Relaxed structures from a DFT study of interstitial H near the interface of HfO2 on Si(001)

They can include metastable forms and reference structures, such as a clean host or a free molecule. Learned potentials proposed many of the starting structures, and made any amorphous part.

A periodic cell (H5Hf39O90Si104, net moment 1 μB), relaxed in r2SCAN:
238
Lattice="10.8885 0 0 0 10.8885 0 -0.3885 -0.5417 31.6355" pbc="T T T"
O 1.354 9.364 0.155
O 1.206 4.161 0.274
Si 7.661 8.395 0.38
Si 0.173 10.481 0.39
Si 5.394 10.733 0.433
Si 2.413 3.077 0.537
Si 10.876 5.197 0.64
Si 7.468 3.187 0.731
Si 5.845 4.977 0.717
Si 2.416 8.229 0.673
Si 1.245 1.319 1.668
Si 9.348 9.483 1.694
Si 6.564 1.35 1.851
Si 9.32 4.035 1.922
Si 3.991 4.108 1.918
Si 6.713 6.803 1.885
Si 3.952 9.512 1.864
Si 1.157 6.757 1.951
Si 8.039 -0.01 3.11
Si 10.743 2.612 3.137
Si 2.57 0.024 3.16
Si 5.301 8.135 3.216
Si 10.652 8.159 3.195
Si 5.238 2.67 3.28
Si 2.603 5.452 3.257
Si 8.068 5.482 3.287
Si 9.377 1.315 4.536
Si 1.209 4.026 4.518
Si 1.18 9.533 4.508
Si 6.685 9.524 4.518
Si 3.892 1.323 4.615
Si 6.647 4.076 4.567
Si 3.93 6.816 4.608
Si 9.402 6.814 4.645
Si 5.309 -0.032 5.91
Si 10.726 -0.023 5.913
Si 2.543 2.704 5.94
Si 8.024 2.7 5.899
Si 5.287 5.43 5.941
Si 10.776 5.408 5.919
Si 2.539 8.18 5.91
Si 8.007 8.178 5.937
Si 1.185 1.343 7.283
Si 6.659 1.342 7.276
Si 3.919 4.066 7.294
Si 9.387 4.062 7.26
Si 1.222 6.786 7.293
Si 6.651 6.806 7.281
Si 3.929 9.511 7.265
Si 9.374 9.521 7.295
Si 2.573 -0.011 8.618
Si 5.291 2.701 8.644
Si 10.732 2.714 8.643
Si 8.03 5.438 8.609
Si 5.273 8.147 8.638
Si 10.731 8.151 8.646
Si 8.015 -0.011 8.661
Si 2.576 5.428 8.672
Si 3.909 1.341 9.999
Si 9.382 1.364 10.006
Si 1.201 4.059 10.023
Si 6.668 4.091 9.966
Si 3.948 6.784 10.024
Si 9.372 6.784 9.999
Si 1.228 9.516 9.982
Si 6.628 9.505 10
Si -0.112 0.01 11.341
Si 8.03 2.761 11.341
Si 5.266 -0.017 11.366
Si 2.559 2.688 11.397
Si 5.316 5.408 11.375
Si 10.744 5.447 11.38
Si 7.963 8.106 11.357
Si 2.576 8.157 11.358
Si 6.614 1.428 12.639
Si 9.377 9.503 12.583
Si 3.954 4.041 12.725
Si 9.378 4.108 12.743
Si 1.255 6.783 12.728
Si 3.917 9.5 12.744
Si 1.21 1.341 12.799
Si 6.639 6.742 12.795
Si 8.023 0.037 13.852
Si 10.693 8.159 13.975
Si 5.292 2.7 14.145
Si -0.142 2.787 14.128
Si 2.657 5.42 14.11
Si 5.227 8.098 14.134
Si 2.583 -0.054 14.166
Si 8.008 5.384 14.2
Si 6.681 9.59 15.154
Si 9.265 1.376 15.288
Si 9.449 6.792 15.411
Si 1.14 9.425 15.409
Si 3.967 1.305 15.546
Si 1.303 4.1 15.51
Si 6.617 4.036 15.604
Si 3.936 6.744 15.638
H 1.153 1.294 16.318
Si 0.026 0.295 16.47
Si 8.119 8.378 16.542
Si 0.338 5.894 16.727
Si 1.997 7.644 16.661
Si 5.564 -0.01 16.77
Si 7.703 2.307 16.796
Si 2.914 2.962 16.926
Si 5.164 5.223 17.099
O 6.648 1.12 17.308
O 6.906 7.655 17.312
O 9.106 9.43 17.281
O 4.042 4.045 17.515
H 8.388 2.849 17.994
O 4.999 9.911 17.974
O 10.59 0.49 18.072
H 2.186 8.079 18.061
O -0.005 5.423 18.229
O 2.445 2.359 18.375
O 5.737 5.745 18.541
Hf 5.957 7.968 19.07
Hf 9.237 10.179 19.193
Hf 1.01 1.403 19.491
O 7.674 8.969 19.461
O 1.675 10.29 19.523
O 3.887 7.862 19.579
Hf 3.663 9.981 19.717
O 10.597 2.852 19.794
O 8.577 6.15 19.838
O 8.099 0.854 19.865
O 4.358 1.021 19.983
O 5.976 3.018 19.999
Hf 10.111 4.858 19.976
Hf 3.962 3.136 20.229
O 10.107 8.733 20.268
Hf 6.823 4.929 20.449
O 2.484 4.53 20.502
O 5.455 9.662 20.648
O 8.51 3.764 20.651
O 10.511 0.376 20.782
Hf 6.284 0.79 20.793
O 6.514 7.089 20.765
O 2.101 1.949 21.106
O 4.811 5.04 21.07
Hf 3.313 6.587 21.141
Hf 8.385 7.846 21.155
Hf 9.206 1.981 21.361
O 0.346 5.269 21.548
Hf 0.828 9.577 21.466
O 1.502 7.636 21.577
O 2.92 10.063 21.641
O 7.542 9.953 21.923
O 7.298 1.923 22.165
O 4.073 2.852 22.267
Hf 1.651 3.791 22.291
O 4.394 7.641 22.336
O 9.126 6.331 22.409
O 6.9 4.92 22.501
O -0.231 2.805 22.557
O 5.24 0.436 22.672
Hf 3.203 0.859 22.747
O 10.132 8.723 22.806
Hf 5.666 9.085 22.779
O 3.026 5.412 22.941
Hf 0.146 6.759 22.995
Hf 5.019 4.513 23.232
O 7.407 7.968 23.236
O 1.036 -0.29 23.288
O 9.209 0.761 23.389
O 2.032 2.236 23.694
Hf 8.596 9.754 23.713
Hf 7.825 6.009 24.007
Hf 0.196 1.461 24.088
Hf 6.768 1.482 24.077
O 0.85 5.032 24.058
O 1.62 7.718 24.346
O 6.03 3.256 24.421
O 3.291 -0.276 24.492
O 5.717 5.994 24.511
O 6.657 10.353 24.494
O 9.924 6.658 24.833
O 4.95 8.575 24.763
Hf 2.608 5.98 24.945
O 3.662 4.227 25.096
O 8.538 4.427 25.202
Hf 1.649 9.571 25.258
O 0.231 2.85 25.538
O 5.091 1.348 25.566
O 7.993 1.515 25.749
O 8.878 9.616 25.696
O 0.725 0.394 25.807
Hf 10.502 4.795 25.76
O 7.638 7.045 25.84
Hf 4.791 10.278 25.886
Hf 5.661 7.244 26.106
Hf 4.359 2.986 26.425
O 1.396 5.64 26.54
O 3.644 6.816 26.494
Hf 9.4 7.766 26.566
O 0.347 8.693 26.742
Hf 7.771 3.293 26.815
O 3.057 9.472 26.785
O 5.913 4.2 26.895
O 6.224 9.195 27.054
Hf 8 -0.127 27.286
O 9.747 3.373 27.349
Hf 0.461 1.823 27.359
O 2.485 2.697 27.351
O 9.88 5.985 27.504
O 4.484 0.336 27.926
O 9.807 0.489 27.863
O 7.076 1.708 27.988
Hf 2.296 6.655 28.108
O 6.101 6.739 28.124
O 8.882 8.893 28.209
O 1.424 0.216 28.554
O 7.809 4.328 28.733
O 3.648 5.295 28.697
Hf -0.079 9.716 28.681
O 4.717 2.959 28.766
Hf 3.117 9.921 28.78
Hf 5.84 4.892 28.876
Hf 10.052 4.616 29.011
O 1.644 8.454 29
O 0.502 2.971 29.096
O 6.944 -0.425 29.178
Hf 2.477 3.624 29.16
O 1.169 5.363 29.18
Hf 6.39 8.494 29.172
Hf 5.627 1.171 29.265
O 4.415 8.5 29.289
O 7.513 7.372 30.492
O 10.205 10.229 30.515
O 4.47 0.021 30.676
O 2.773 2.427 30.737
O 5.368 4.869 30.8
H 7.295 2.303 30.891
O 9.76 5.114 30.914
H 2.677 7.005 31.156
O 6.126 9.045 31.597

A periodic cell (H5Hf39O90Si104, net moment 1 μB), relaxed in r2SCAN:
238
Lattice="10.8885 0 0 0 10.8885 0 -0.3885 -0.5417 31.6355" pbc="T T T"
O 1.337 9.359 0.16
O 1.187 4.155 0.284
Si 7.648 8.398 0.385
Si 0.161 10.484 0.388
Si 5.377 10.732 0.429
Si 2.403 3.081 0.539
Si 10.864 5.2 0.641
Si 7.451 3.19 0.734
Si 5.832 4.983 0.718
Si 2.401 8.228 0.679
Si 1.232 1.322 1.667
Si 9.333 9.489 1.695
Si 6.543 1.353 1.849
Si 9.303 4.04 1.923
Si 3.976 4.115 1.921
Si 6.697 6.807 1.89
Si 3.934 9.516 1.867
Si 1.14 6.759 1.956
Si 8.018 -0.007 3.109
Si 10.726 2.614 3.137
Si 2.55 0.025 3.164
Si 5.282 8.138 3.219
Si 10.632 8.163 3.196
Si 5.219 2.673 3.281
Si 2.585 5.454 3.261
Si 8.049 5.484 3.291
Si 9.356 1.318 4.536
Si 1.189 4.029 4.519
Si 1.157 9.536 4.512
Si 6.665 9.528 4.52
Si 3.87 1.328 4.617
Si 6.626 4.078 4.57
Si 3.909 6.82 4.611
Si 9.382 6.818 4.647
Si 5.286 -0.03 5.912
Si 10.698 -0.024 5.919
Si 2.52 2.708 5.944
Si 8.002 2.702 5.902
Si 5.264 5.432 5.946
Si 10.755 5.41 5.921
Si 2.516 8.182 5.914
Si 7.984 8.181 5.939
Si 1.158 1.347 7.281
Si 6.634 1.344 7.279
Si 3.894 4.07 7.3
Si 9.364 4.066 7.261
Si 1.198 6.787 7.296
Si 6.628 6.81 7.282
Si 3.905 9.515 7.266
Si 9.346 9.519 7.306
Si 2.544 -0.007 8.616
Si 10.704 2.715 8.646
Si 8.005 5.441 8.61
Si 5.248 8.149 8.64
Si 7.982 -0.011 8.671
Si 5.267 2.703 8.65
Si 2.549 5.432 8.681
Si 10.704 8.144 8.656
Si 3.876 1.344 9.999
Si 9.351 1.367 10.009
Si 1.172 4.059 10.027
Si 6.646 4.097 9.969
Si 3.924 6.79 10.028
Si 9.345 6.773 10.012
Si 1.199 9.521 9.978
Si 6.591 9.508 10.012
Si 10.747 0.013 11.341
Si 5.216 -0.016 11.378
Si 2.532 2.692 11.401
Si 8 2.763 11.35
Si 5.29 5.409 11.38
Si 10.709 5.426 11.401
Si 7.935 8.108 11.36
Si 2.548 8.168 11.356
Si 6.558 1.446 12.633
Si 9.344 9.511 12.584
Si 3.925 4.046 12.729
Si 1.232 6.784 12.71
Si 1.18 1.342 12.798
Si 9.356 4.073 12.783
Si 6.615 6.745 12.796
Si 3.861 9.51 12.77
Si 7.981 0.068 13.832
Si 10.68 8.162 13.961
Si 2.628 5.436 14.102
Si 5.2 8.109 14.126
Si 2.533 -0.017 14.202
Si 5.245 2.699 14.165
Si -0.134 2.759 14.18
Si 7.98 5.378 14.203
Si 6.647 9.617 15.14
Si 9.237 1.353 15.315
Si 9.452 6.775 15.396
Si 1.103 9.439 15.429
Si 1.317 4.102 15.515
Si 3.907 1.33 15.587
Si 6.577 4.043 15.601
Si 3.914 6.758 15.615
Si 8.081 8.353 16.438
Si 10.305 -0.276 16.57
Si 0.338 5.884 16.713
Si 1.981 7.645 16.654
Si 5.526 0.006 16.764
Si 7.666 2.32 16.799
Si 2.724 2.835 17.021
H 1.4 1.79 17.054
Si 5.077 5.195 17.08
O 9.144 9.486 17.175
O 6.62 1.126 17.306
O 6.948 7.647 17.311
O 3.94 4.051 17.366
H 8.358 2.859 17.994
O 4.996 9.916 17.975
O 10.529 0.375 18.057
H 2.176 8.074 18.056
O 0.001 5.428 18.22
O 5.68 5.74 18.509
O 2.71 2.485 18.657
Hf 5.96 7.953 19.053
Hf 1.066 1.425 19.321
Hf 9.228 10.214 19.325
O 7.713 8.947 19.405
O 1.713 10.334 19.487
O 3.9 7.866 19.581
O 10.624 2.828 19.742
Hf 3.689 9.981 19.731
O 8.596 6.122 19.836
O 8.1 0.889 19.871
O 6.003 3.01 20.002
Hf 10.139 4.836 19.965
O 4.38 1.003 20.091
Hf 3.985 3.149 20.248
O 10.124 8.716 20.298
O 2.516 4.571 20.537
Hf 6.844 4.908 20.452
O 5.501 9.646 20.641
O 8.543 3.749 20.657
O 6.53 7.072 20.732
O 10.52 0.367 20.753
Hf 6.297 0.792 20.828
O 2.061 1.935 21.097
O 4.847 5.042 21.088
Hf 3.329 6.583 21.144
Hf 8.393 7.813 21.149
Hf 9.247 1.981 21.37
O 0.355 5.257 21.546
Hf 0.853 9.593 21.468
O 1.522 7.637 21.571
O 2.932 10.033 21.639
O 7.609 9.94 21.885
O 7.335 1.919 22.189
O 4.063 2.856 22.293
Hf 1.673 3.778 22.287
O 4.43 7.637 22.336
O 9.151 6.338 22.409
O 6.931 4.911 22.503
O -0.214 2.813 22.563
O 5.26 0.427 22.685
Hf 3.204 0.866 22.712
O 10.186 8.729 22.835
Hf 5.69 9.08 22.775
O 3.052 5.423 22.953
Hf 0.176 6.76 22.989
Hf 5.036 4.516 23.237
O 7.426 7.961 23.214
O 1.07 -0.272 23.275
O 9.252 0.748 23.381
O 2.054 2.232 23.703
Hf 8.628 9.751 23.706
Hf 7.851 6.006 24.009
Hf 0.221 1.465 24.094
Hf 6.784 1.479 24.093
O 0.871 5.033 24.061
O 1.645 7.719 24.346
O 6.034 3.253 24.435
O 3.308 -0.274 24.484
O 5.746 5.992 24.513
O 6.698 10.344 24.476
O 9.945 6.655 24.832
O 4.975 8.576 24.759
Hf 2.625 5.982 24.948
O 3.681 4.231 25.101
O 8.556 4.426 25.208
Hf 1.67 9.575 25.249
O 0.254 2.854 25.544
O 5.124 1.335 25.577
O 8.021 1.514 25.749
O 8.905 9.618 25.694
O 0.741 0.393 25.807
Hf 10.524 4.798 25.761
O 7.661 7.057 25.83
Hf 4.795 10.273 25.883
Hf 5.684 7.245 26.103
Hf 4.385 2.984 26.417
O 1.414 5.643 26.548
O 3.665 6.823 26.494
Hf 9.425 7.769 26.562
O 0.369 8.693 26.746
Hf 7.792 3.292 26.821
O 3.068 9.477 26.784
O 5.933 4.198 26.901
O 6.242 9.197 27.051
Hf 8.019 -0.132 27.282
O 2.51 2.694 27.349
Hf 0.481 1.824 27.362
O 9.767 3.374 27.354
O 9.896 5.987 27.505
O 4.499 0.334 27.928
O 9.824 0.49 27.863
O 7.089 1.703 27.985
Hf 2.32 6.662 28.109
O 6.128 6.736 28.118
O 8.899 8.893 28.207
O 1.44 0.218 28.557
O 7.826 4.324 28.738
O 3.67 5.298 28.691
Hf -0.063 9.716 28.68
O 4.736 2.957 28.775
Hf 3.132 9.926 28.786
Hf 5.859 4.892 28.879
Hf 10.077 4.62 29.011
O 1.66 8.458 29.007
O 0.527 2.976 29.094
O 6.957 -0.429 29.182
Hf 2.502 3.627 29.155
O 1.193 5.367 29.185
Hf 6.399 8.492 29.165
Hf 5.644 1.167 29.263
O 4.424 8.487 29.274
O 7.508 7.374 30.5
O 10.205 10.234 30.511
O 4.458 0.009 30.664
O 2.774 2.439 30.745
O 5.366 4.878 30.802
H 7.283 2.307 30.895
O 9.762 5.12 30.911
H 2.667 7.002 31.166
O 6.112 9.045 31.604

A periodic cell (H5Hf39O90Si104, charge +1), relaxed in r2SCAN:
238
Lattice="10.8885 0 0 0 10.8885 0 -0.3885 -0.5417 31.6355" pbc="T T T"
O 1.327 9.331 0.16
O 1.198 4.131 0.271
Si 7.64 8.362 0.378
Si 0.162 10.465 0.405
Si 5.358 10.69 0.426
Si 2.413 3.056 0.534
Si 7.449 3.161 0.726
Si 5.831 4.955 0.723
Si 10.876 5.171 0.653
Si 2.392 8.2 0.679
Si 1.243 1.296 1.672
Si 9.327 9.458 1.688
Si 6.54 1.318 1.831
Si 9.308 4.004 1.917
Si 3.979 4.085 1.924
Si 6.701 6.775 1.891
Si 3.929 9.478 1.873
Si 1.147 6.728 1.966
Si 8.016 -0.039 3.1
Si 10.731 2.581 3.135
Si 2.555 -0.004 3.167
Si 5.286 8.104 3.219
Si 10.631 8.132 3.193
Si 5.223 2.636 3.273
Si 2.592 5.423 3.266
Si 8.057 5.45 3.286
Si 9.36 1.282 4.529
Si 1.195 3.994 4.518
Si 1.161 9.503 4.51
Si 6.669 9.496 4.516
Si 3.88 1.294 4.617
Si 6.633 4.042 4.563
Si 3.917 6.784 4.614
Si 9.388 6.783 4.645
Si 5.296 -0.064 5.907
Si 10.703 -0.058 5.911
Si 2.53 2.674 5.939
Si 8.011 2.666 5.893
Si 5.274 5.395 5.94
Si 10.764 5.375 5.915
Si 2.523 8.149 5.908
Si 7.99 8.148 5.931
Si 1.167 1.31 7.274
Si 6.647 1.308 7.273
Si 3.906 4.033 7.298
Si 9.372 4.03 7.254
Si 1.21 6.749 7.289
Si 6.636 6.776 7.276
Si 3.916 9.48 7.261
Si 9.355 9.482 7.301
Si 2.555 -0.043 8.602
Si 5.281 2.665 8.639
Si 10.716 2.68 8.631
Si 8.016 5.408 8.596
Si 5.26 8.116 8.632
Si 10.713 8.101 8.639
Si 7.993 -0.049 8.661
Si 2.565 5.399 8.671
Si 3.894 1.301 9.988
Si 9.364 1.332 9.995
Si 1.183 4.026 10.015
Si 6.659 4.064 9.956
Si 9.353 6.737 10.005
Si 3.94 6.757 10.026
Si 1.215 9.472 9.958
Si 6.605 9.47 10.01
Si -0.134 -0.048 11.301
Si 8.015 2.731 11.323
Si 2.564 8.135 11.347
Si 5.23 -0.054 11.365
Si 2.55 2.658 11.369
Si 5.315 5.381 11.365
Si 10.721 5.39 11.382
Si 7.95 8.067 11.351
Si 6.587 1.411 12.61
Si 9.355 9.476 12.578
Si 1.211 1.267 12.735
Si 3.949 4.007 12.706
Si 1.228 6.761 12.7
Si 9.364 4.043 12.768
Si 6.636 6.705 12.803
Si 3.888 9.461 12.771
Si 7.985 0.027 13.798
Si 10.701 8.145 13.957
Si -0.153 2.633 14.081
Si 5.286 2.683 14.123
Si 2.662 5.43 14.052
Si 5.225 8.068 14.129
Si 2.556 -0.047 14.172
Si 7.998 5.331 14.21
Si 6.654 9.605 15.145
Si 9.229 1.297 15.304
Si 1.438 3.891 15.325
Si 9.4 6.819 15.395
Si 1.116 9.439 15.425
Si 3.982 1.282 15.542
Si 6.591 4.007 15.619
Si 3.938 6.695 15.626
H 0.384 4.757 16.079
Si 8.063 8.379 16.449
Si 10.318 10.599 16.577
Si 2.056 7.686 16.657
Si 5.547 -0.021 16.759
Si 7.682 2.282 16.798
Si 2.945 2.904 16.896
Si 0.22 6.192 16.885
Si 5.141 5.188 17.12
O 9.168 9.482 17.204
O 6.641 1.093 17.33
O 6.95 7.647 17.335
O 4.016 4.002 17.551
O 10.574 0.424 18.033
H 8.394 2.822 17.983
O 4.983 9.889 17.959
H 2.254 8.091 18.064
O 2.307 2.286 18.246
O 0.025 5.541 18.315
O 5.709 5.749 18.543
Hf 5.963 7.998 19.064
Hf 9.216 10.238 19.329
O 7.713 8.979 19.404
Hf 0.983 1.406 19.488
O 1.665 10.298 19.547
O 3.9 7.891 19.59
Hf 3.67 10.011 19.72
O 10.568 2.864 19.772
O 8.566 6.136 19.841
O 8.08 0.911 19.894
O 4.337 1.069 19.93
O 5.986 3.019 20.049
Hf 10.102 4.863 20.045
Hf 3.957 3.174 20.267
O 10.112 8.746 20.309
O 2.488 4.558 20.502
Hf 6.832 4.951 20.48
O 5.491 9.721 20.62
O 8.51 3.781 20.726
O 10.48 0.385 20.792
Hf 6.246 0.884 20.792
O 6.519 7.123 20.761
O 2.093 1.976 21.077
O 4.82 5.06 21.082
Hf 3.334 6.62 21.161
Hf 8.383 7.859 21.189
Hf 9.201 1.998 21.421
Hf 0.858 9.582 21.491
O 0.364 5.285 21.58
O 1.523 7.652 21.59
O 2.95 10.07 21.642
O 7.637 9.899 21.88
O 7.3 1.93 22.208
O 4.053 2.879 22.276
Hf 1.673 3.816 22.319
O 4.423 7.675 22.343
O 9.148 6.353 22.41
O 6.906 4.945 22.522
O -0.214 2.83 22.564
O 5.234 0.455 22.653
Hf 3.19 0.855 22.777
Hf 5.703 9.117 22.776
O 10.192 8.748 22.86
O 3.039 5.445 22.954
Hf 0.169 6.78 23.027
O 1.085 -0.225 23.262
Hf 5.022 4.544 23.26
O 7.429 7.972 23.25
O 9.235 0.778 23.398
O 2.044 2.266 23.703
Hf 8.627 9.767 23.733
Hf 7.851 6.019 24.036
Hf 0.212 1.49 24.11
Hf 6.78 1.494 24.126
O 0.871 5.05 24.083
O 5.982 3.255 24.436
O 1.641 7.742 24.358
O 6.692 10.359 24.431
O 3.303 -0.25 24.514
O 5.744 6.008 24.53
O 9.938 6.668 24.848
O 4.979 8.604 24.767
Hf 2.623 6.007 24.978
O 3.675 4.259 25.111
O 8.557 4.43 25.228
Hf 1.659 9.581 25.298
O 5.134 1.333 25.609
O 0.26 2.872 25.557
O 8.879 9.629 25.717
O 0.728 0.407 25.807
O 8.007 1.523 25.773
Hf 10.527 4.815 25.79
O 7.663 7.061 25.85
Hf 4.78 10.277 25.926
Hf 5.688 7.268 26.117
Hf 4.4 3.005 26.423
O 3.673 6.851 26.505
O 1.42 5.68 26.571
Hf 9.417 7.782 26.593
O 0.358 8.715 26.75
O 3.054 9.499 26.81
Hf 7.813 3.298 26.868
O 5.956 4.201 26.91
O 6.237 9.207 27.063
Hf 8.022 -0.128 27.33
Hf 0.494 1.837 27.38
O 2.524 2.705 27.353
O 9.79 3.395 27.373
O 9.9 6.003 27.525
O 9.829 0.51 27.88
O 4.502 0.326 27.96
O 7.101 1.703 28.026
Hf 2.36 6.689 28.148
O 6.137 6.74 28.121
O 8.905 8.911 28.229
O 1.443 0.233 28.565
O 3.696 5.297 28.688
Hf -0.06 9.733 28.708
O 4.749 2.957 28.77
O 7.84 4.327 28.758
Hf 3.131 9.944 28.845
Hf 5.875 4.898 28.895
Hf 10.111 4.638 29.037
O 1.646 8.48 29.024
O 0.549 2.988 29.105
O 6.942 -0.439 29.207
Hf 2.526 3.631 29.166
O 1.219 5.383 29.2
O 4.372 8.425 29.234
Hf 6.361 8.483 29.194
Hf 5.647 1.173 29.294
O 7.49 7.341 30.487
O 10.211 10.246 30.529
O 4.419 -0.054 30.647
O 2.795 2.42 30.74
O 5.359 4.858 30.806
H 7.269 2.284 30.88
O 9.777 5.12 30.928
H 2.656 6.982 31.159
O 6.085 8.998 31.572

A periodic cell (H5Hf39O90Si104, charge +1), relaxed in r2SCAN:
238
Lattice="10.8885 0 0 0 10.8885 0 -0.3885 -0.5417 31.6355" pbc="T T T"
O 1.304 9.347 0.15
O 1.176 4.145 0.262
Si 7.621 8.372 0.377
Si 0.139 10.481 0.395
Si 5.338 10.696 0.417
Si 2.39 3.07 0.53
Si 10.854 5.187 0.641
Si 7.425 3.176 0.717
Si 5.808 4.97 0.714
Si 2.369 8.215 0.67
Si 1.216 1.314 1.664
Si 9.304 9.477 1.681
Si 6.513 1.333 1.819
Si 9.283 4.023 1.906
Si 3.953 4.107 1.915
Si 6.674 6.791 1.886
Si 3.903 9.495 1.865
Si 1.121 6.746 1.955
Si 7.99 -0.018 3.09
Si 10.704 2.602 3.126
Si 2.529 0.015 3.157
Si 5.26 8.123 3.212
Si 10.607 8.153 3.183
Si 5.198 2.656 3.261
Si 2.566 5.444 3.257
Si 8.032 5.468 3.277
Si 9.33 1.306 4.52
Si 1.166 4.019 4.509
Si 1.133 9.525 4.499
Si 6.641 9.52 4.506
Si 3.851 1.318 4.603
Si 6.606 4.063 4.552
Si 3.888 6.808 4.607
Si 9.36 6.806 4.633
Si 5.265 -0.037 5.893
Si 10.674 -0.034 5.9
Si 2.502 2.699 5.926
Si 7.982 2.692 5.884
Si 5.247 5.418 5.929
Si 10.735 5.404 5.905
Si 2.494 8.174 5.899
Si 7.963 8.172 5.919
Si 9.343 4.06 7.242
Si 3.884 9.51 7.248
Si 1.138 1.338 7.261
Si 6.611 1.338 7.26
Si 3.874 4.061 7.286
Si 1.175 6.781 7.281
Si 6.609 6.801 7.263
Si 9.324 9.509 7.289
Si 2.523 -0.013 8.591
Si 7.957 -0.019 8.641
Si 5.249 2.697 8.63
Si 10.688 2.711 8.617
Si 7.989 5.439 8.588
Si 5.229 8.144 8.613
Si 10.681 8.136 8.635
Si 2.53 5.428 8.656
Si 6.628 4.097 9.945
Si 3.857 1.335 9.977
Si 9.326 1.364 9.97
Si 1.149 4.06 10.004
Si 3.905 6.79 10.003
Si 9.324 6.768 10.001
Si 1.181 9.513 9.955
Si 6.574 9.498 9.99
Si 5.197 -0.026 11.343
Si 10.709 0.001 11.289
Si 7.994 2.767 11.306
Si 5.28 5.421 11.344
Si 7.914 8.103 11.339
Si 2.529 8.16 11.328
Si 2.514 2.693 11.359
Si 10.692 5.422 11.38
Si 6.571 1.428 12.578
Si 9.328 9.505 12.565
Si 1.125 1.353 12.729
Si 3.902 4.063 12.687
Si 1.215 6.784 12.696
Si 3.853 9.494 12.744
Si 9.326 4.077 12.765
Si 6.59 6.747 12.787
Si 7.983 0.079 13.792
Si 10.664 8.158 13.935
Si 2.443 -0.046 14.095
Si -0.167 2.749 14.141
Si 5.304 2.751 14.063
Si 2.62 5.438 14.074
Si 5.163 8.09 14.122
Si 7.967 5.389 14.185
Si 6.689 9.57 15.086
Si 9.228 1.34 15.304
Si 3.726 1.524 15.303
Si 9.443 6.779 15.393
Si 1.078 9.429 15.421
Si 1.239 4.153 15.481
Si 6.571 4.053 15.605
Si 3.888 6.737 15.635
H 4.372 0.524 16.361
Si 8.092 8.331 16.432
Si 10.296 -0.281 16.563
Si 0.297 5.904 16.726
Si 1.959 7.644 16.66
Si 5.759 -0.174 16.849
Si 7.676 2.331 16.774
Si 2.804 3.041 16.869
Si 5.101 5.215 17.103
O 9.136 9.494 17.185
O 6.6 1.14 17.291
O 6.949 7.641 17.311
O 3.971 4.033 17.526
O 10.575 0.398 18.03
H 8.35 2.849 17.988
O 5.094 9.824 18.016
H 2.162 8.089 18.057
O 2.294 2.257 18.192
O -0.028 5.411 18.224
O 5.701 5.742 18.53
Hf 5.977 7.936 19.064
Hf 9.226 10.202 19.325
O 7.719 8.94 19.404
Hf 1.002 1.375 19.469
O 3.91 7.861 19.582
O 1.677 10.271 19.552
O 10.582 2.819 19.779
O 8.571 6.117 19.846
Hf 3.678 9.967 19.758
O 8.076 0.873 19.871
O 4.353 1.027 19.913
O 5.992 2.991 20.038
Hf 10.116 4.837 19.979
Hf 3.971 3.141 20.272
O 10.119 8.715 20.312
O 2.497 4.527 20.488
Hf 6.844 4.918 20.483
O 8.52 3.749 20.681
O 5.495 9.684 20.651
O 10.485 0.355 20.782
Hf 6.257 0.844 20.8
O 6.524 7.085 20.772
O 2.11 1.95 21.061
O 4.827 5.028 21.081
Hf 3.337 6.589 21.157
Hf 8.388 7.83 21.189
Hf 9.214 1.979 21.398
O 0.357 5.267 21.541
Hf 0.856 9.559 21.492
O 1.53 7.629 21.585
O 2.959 10.041 21.654
O 7.641 9.887 21.879
O 7.312 1.909 22.196
O 4.075 2.843 22.274
Hf 1.658 3.798 22.294
O 4.424 7.644 22.341
O 9.147 6.333 22.418
O 6.917 4.909 22.519
O -0.219 2.81 22.556
O 5.24 0.434 22.659
Hf 3.194 0.839 22.782
Hf 5.704 9.088 22.781
O 3.036 5.411 22.942
O 10.197 8.726 22.859
Hf 0.168 6.753 23.012
O 7.431 7.954 23.248
O 1.088 -0.242 23.256
Hf 5.027 4.517 23.257
O 9.24 0.756 23.395
O 2.041 2.255 23.686
Hf 8.631 9.748 23.729
Hf 7.853 5.998 24.034
Hf 0.213 1.471 24.104
Hf 6.786 1.475 24.116
O 0.865 5.029 24.064
O 6.001 3.239 24.432
O 1.643 7.72 24.351
O 6.694 10.339 24.436
O 3.3 -0.265 24.515
O 5.742 5.99 24.519
O 9.94 6.649 24.844
O 4.972 8.586 24.765
Hf 2.622 5.983 24.966
O 3.679 4.235 25.103
O 8.557 4.412 25.222
Hf 1.658 9.558 25.295
O 5.131 1.32 25.598
O 0.263 2.854 25.55
O 8.881 9.61 25.713
O 0.727 0.388 25.8
O 8.009 1.504 25.767
Hf 10.526 4.796 25.781
O 7.661 7.042 25.847
Hf 4.781 10.263 25.921
Hf 5.685 7.249 26.11
Hf 4.395 2.984 26.423
O 3.669 6.831 26.492
O 1.419 5.658 26.558
Hf 9.418 7.763 26.586
O 0.36 8.693 26.746
O 3.054 9.479 26.805
Hf 7.807 3.281 26.857
O 5.949 4.185 26.904
O 6.235 9.189 27.058
Hf 8.02 -0.145 27.321
O 2.52 2.688 27.349
Hf 0.489 1.82 27.374
O 9.784 3.376 27.364
O 9.899 5.984 27.516
O 4.498 0.315 27.949
O 9.826 0.493 27.871
O 7.095 1.688 28.015
Hf 2.353 6.676 28.135
O 6.132 6.726 28.116
O 8.905 8.895 28.223
O 1.438 0.218 28.559
O 7.835 4.311 28.749
O 3.688 5.284 28.675
Hf -0.066 9.718 28.707
O 4.744 2.944 28.771
Hf 3.126 9.932 28.837
Hf 5.87 4.885 28.888
Hf 10.103 4.623 29.028
O 1.641 8.466 29.021
O 0.542 2.975 29.097
O 6.937 -0.453 29.2
Hf 2.517 3.622 29.159
O 1.213 5.371 29.189
O 4.365 8.412 29.228
Hf 6.353 8.472 29.186
Hf 5.644 1.159 29.286
O 7.478 7.345 30.489
O 10.191 10.256 30.517
O 4.402 -0.058 30.632
O 2.778 2.424 30.741
O 5.346 4.87 30.797
H 7.246 2.299 30.871
O 9.761 5.13 30.911
H 2.636 6.995 31.152
O 6.066 9.005 31.569
